Relaxed surfaces of BaTeLa5O2Al (P4/mmm)

Miller indices refer to the conventional cell with roughly a = 5.0 Å, c = 10.3 Å. A slab's termination, or an adsorbate's site, needn't be the most stable one. Unless it was free, the lattice is the bulk crystal's, which may come from another functional.

A (001) slab with Ba2 beyond the crystal's formula (2 Al, 4 Ba, 10 La, 4 O and 2 Te atoms), relaxed in r2SCAN+rVV10:
22
Lattice="4.9939 0 0 0 9.9879 0 0 0 26.2649" pbc="T T F"
Ba 2.497 2.471 7.832
Ba 2.497 7.517 7.832
Te 0 4.994 8.253
O 2.497 2.481 10.516
O 2.497 7.507 10.516
La 2.497 4.994 10.734
La 2.497 0 10.758
La 0 2.543 10.769
La 0 7.445 10.769
Al 0 0 13.12
La 2.497 2.497 13.132
Al 0 4.994 13.145
La 2.497 7.491 13.132
La 2.497 0 15.531
La 0 2.451 15.496
La 2.497 4.994 15.507
La 0 7.537 15.496
O 2.497 2.513 15.749
O 2.497 7.475 15.749
Te 0 0 18.012
Ba 2.497 2.523 18.433
Ba 2.497 7.465 18.433

A (001) slab with BaTe beyond the crystal's formula (1 Al, 2 Ba, 5 La, 2 O and 2 Te atoms), relaxed in r2SCAN+rVV10:
12
Lattice="4.9939 0 0 0 4.9939 0 0 0 26.2649" pbc="T T F"
Ba 2.497 2.497 7.836
Te 0 0 8.245
O 2.497 2.497 10.507
La 2.497 0 10.787
La 0 2.497 10.787
Al 0 0 13.132
La 2.497 2.497 13.132
La 2.497 0 15.478
La 0 2.497 15.478
O 2.497 2.497 15.758
Te 0 0 18.02
Ba 2.497 2.497 18.429

A (001) slab (2 Al, 2 Ba, 10 La, 4 O and 2 Te atoms), relaxed in r2SCAN+rVV10:
20
Lattice="4.9939 0 0 0 9.9879 0 0 0 26.2649" pbc="T T F"
Ba 2.497 2.49 7.805
Te 0 4.865 8.367
O 2.497 2.513 10.47
La 0 7.546 10.546
La 2.497 5.057 10.668
O 2.497 7.517 10.654
La 2.497 9.983 10.747
La 0 2.463 10.761
Al 0 0.021 13.146
La 2.497 2.499 13.086
Al 0 5.015 13.119
La 2.497 7.493 13.179
La 2.497 4.989 15.518
La 0 7.457 15.504
La 2.497 0.063 15.597
O 2.497 2.523 15.611
La 0 2.552 15.719
O 2.497 7.507 15.795
Te 0 9.859 17.898
Ba 2.497 7.484 18.46
